Relaxed structures from a DFT study of these cases:
- bulk monoclinic (P21/c) Hf0.5Zr0.5O2; ordered alloy, clamped to the polar phase's lattice in its (001) plane, twofold axis a along the polar phase's long axis
- bulk bcc Mo; stress-free
- a shorted capacitor of monoclinic (P21/c) Hf0.5Zr0.5O2 (001) between Mo(110) electrodes; 8 cation planes thick, ordered alloy, clamped to the polar phase's lattice, twofold axis a along the polar phase's long axis, bcc Mo strained to fit the film, abrupt single-domain model

They can include metastable forms, forms that only their symmetry keeps from distorting, and reference structures, such as a clean host or a free molecule. Many lattices were held, and may come from another functional. Learned potentials proposed many of the starting structures, and made any amorphous part.

A periodic stack of film and electrode (24 Hf, 55 Mo, 96 O and 24 Zr atoms), relaxed in r2SCAN+rVV10 with its third lattice vector free:
199
Lattice="5.2453 0 0 0.0046 15.1053 0 0.6328 -7.0182 32.3659" pbc="T T T"
Zr 2.791 7.344 0.01
Zr 2.741 12.417 0.02
Zr 2.868 2.376 0.083
O 1.941 4.104 0.375
O 1.725 9.008 0.427
O 1.484 13.94 0.561
O 3.967 5.815 1.043
O 3.9 10.892 1.003
O 3.963 0.819 1.094
O 1.252 6.326 1.349
O 1.274 1.307 1.359
O 1.21 11.314 1.387
O 3.539 8.126 1.99
O 3.533 13.185 1.993
O 3.49 3.086 2.103
Zr 2.404 -0.242 2.344
Zr 2.414 9.82 2.326
Zr 2.438 4.815 2.355
Hf 5.041 1.955 2.738
Hf 5.045 6.999 2.717
Hf 5.032 12.052 2.735
O 0.827 3.701 2.962
O 0.871 8.694 3.023
O 0.892 13.718 3.095
O 3.917 0.406 3.728
O 3.938 5.459 3.715
O 3.935 10.49 3.689
O 1.365 0.923 3.955
O 1.379 5.959 3.952
O 1.374 10.985 3.961
O 4.463 2.674 4.696
O 4.423 7.734 4.664
O 4.413 12.765 4.684
Hf 0.235 4.428 4.928
Hf 0.233 9.466 4.932
Hf 0.232 -0.609 4.957
Zr 2.86 1.563 5.348
Zr 2.86 6.607 5.348
Zr 2.849 11.634 5.349
O 1.83 3.318 5.57
O 1.804 8.341 5.598
O 1.8 13.369 5.629
O 4.008 5.045 6.333
O 3.998 10.082 6.33
O 3.996 0.008 6.355
O 1.254 5.565 6.547
O 1.253 0.54 6.559
O 1.248 10.601 6.556
O 3.44 2.263 7.318
O 3.445 7.297 7.312
O 3.438 12.326 7.329
Zr 2.405 4.013 7.541
Zr 2.402 9.048 7.545
Zr 2.4 -1.025 7.56
Hf 5.031 1.153 7.968
Hf 5.037 6.186 7.957
Hf 5.034 11.224 7.962
O 0.806 2.902 8.195
O 0.807 7.936 8.192
O 0.8 12.976 8.205
O 3.9 4.646 8.948
O 3.902 9.684 8.946
O 3.898 -0.384 8.962
O 1.352 5.167 9.149
O 1.35 0.136 9.162
O 1.353 10.202 9.154
O 4.446 1.878 9.926
O 4.45 6.91 9.905
O 4.451 11.945 9.92
Hf 0.21 -1.405 10.149
Hf 0.218 3.63 10.146
Hf 0.22 8.662 10.14
Zr 2.84 0.771 10.568
Zr 2.849 5.803 10.552
Zr 2.849 10.838 10.554
O 1.814 2.525 10.796
O 1.816 7.559 10.779
O 1.817 12.596 10.786
O 4.002 9.286 11.545
O 3.992 -0.78 11.56
O 3.995 4.241 11.558
O 1.235 -0.259 11.767
O 1.25 4.777 11.758
O 1.251 9.808 11.765
O 3.446 6.513 12.495
O 3.435 11.54 12.516
O 3.4 1.456 12.56
Zr 2.39 -1.821 12.75
Zr 2.386 3.222 12.769
Zr 2.403 8.254 12.751
Hf 5.017 0.363 13.173
Hf 5.019 5.392 13.158
Hf 5.021 10.424 13.163
O 0.761 2.129 13.401
O 0.828 7.132 13.414
O 0.811 12.17 13.419
O 3.881 8.906 14.139
O 3.87 -1.169 14.151
O 3.884 3.862 14.168
O 1.316 -0.666 14.37
O 1.332 4.385 14.385
O 1.324 9.408 14.395
O 4.388 6.165 15.043
O 4.404 11.186 15.091
O 4.46 1.069 15.169
Hf 5.448 -2.207 15.367
Hf 5.452 2.835 15.376
Hf 5.472 7.852 15.362
Zr 2.806 -0.016 15.733
Zr 2.847 5.041 15.77
Zr 2.837 10.075 15.761
O 1.818 1.752 15.948
O 1.729 -3.325 16.073
O 1.747 6.737 16.091
O 3.991 -1.548 16.748
O 4.044 8.575 16.714
O 3.985 3.492 16.773
O 1.277 -1.025 17.015
O 1.303 3.996 17.023
O 1.348 9.025 17.07
O 3.706 5.912 17.599
O 3.272 0.672 17.73
O 3.481 10.87 17.682
Zr 2.4 2.426 17.999
Zr 2.446 -2.55 18.067
Zr 2.515 7.515 18.078
Hf 5.037 -0.221 18.18
Hf 5.112 9.817 18.237
Hf 5.066 4.69 18.301
O 0.479 1.644 18.369
O 0.743 -3.514 18.644
O 1.169 6.134 18.713
O 4.002 8.46 19.306
O 3.778 -1.376 19.441
O 3.811 3.343 19.431
Mo 5.28 1.829 20.5
Mo 0.806 -3.818 20.739
Mo 2.683 0.238 20.803
Mo 1.577 6.003 20.771
Mo 5.531 -1.002 20.876
Mo 2.226 3.016 20.898
Mo 1.157 8.652 20.947
Mo 3.138 -2.569 21.016
Mo 3.95 7.163 20.971
Mo 3.57 9.941 20.96
Mo 4.5 4.549 21.067
Mo 4.573 -3.108 23.043
Mo 1.698 -1.757 23.014
Mo 4.084 -0.318 22.953
Mo 1.224 1.01 22.952
Mo 3.614 2.333 22.997
Mo 0.722 3.75 22.999
Mo 5 9.291 23.042
Mo 2.14 -4.494 23.099
Mo 3.085 5.122 23.073
Mo 5.507 6.536 23.065
Mo 2.626 7.868 23.061
Mo 3.572 -5.146 25.242
Mo 3.113 -2.388 25.211
Mo 5.49 -1.041 25.203
Mo 2.625 0.303 25.193
Mo 5.032 1.691 25.164
Mo 2.175 3.046 25.195
Mo 4.557 4.439 25.187
Mo 1.679 5.814 25.232
Mo 4.071 7.193 25.229
Mo 0.708 -3.787 25.258
Mo 1.202 8.575 25.258
Mo 3.605 2.386 27.317
Mo 5.01 -5.864 27.448
Mo 2.127 -4.431 27.429
Mo 1.674 -1.75 27.443
Mo 4.057 -0.339 27.414
Mo 1.187 1.013 27.38
Mo 0.754 3.714 27.398
Mo 3.129 5.134 27.394
Mo 5.516 6.484 27.403
Mo 2.663 7.878 27.385
Mo 4.514 -3.089 27.451
Mo 2.616 0.452 29.432
Mo 1.284 8.502 29.407
Mo 3.5 -5.095 29.476
Mo 2.194 3.043 29.468
Mo 4.609 4.348 29.462
Mo 1.828 5.816 29.514
Mo 3.006 -2.399 29.601
Mo 5.476 -1.091 29.563
Mo 5.787 -3.734 29.709
Mo 4.95 1.698 29.7
Mo 4.203 6.964 29.71
O 2.003 -0.746 31.032
O 2.344 -5.829 31.14
O 1.876 4.477 31.161
O 4.648 6.85 31.741
O 5.07 1.363 31.768
O 5.398 -3.903 31.935
Hf 0.85 -6.895 32.187
Hf 0.832 -2.03 32.241
Hf 0.78 3.091 32.203
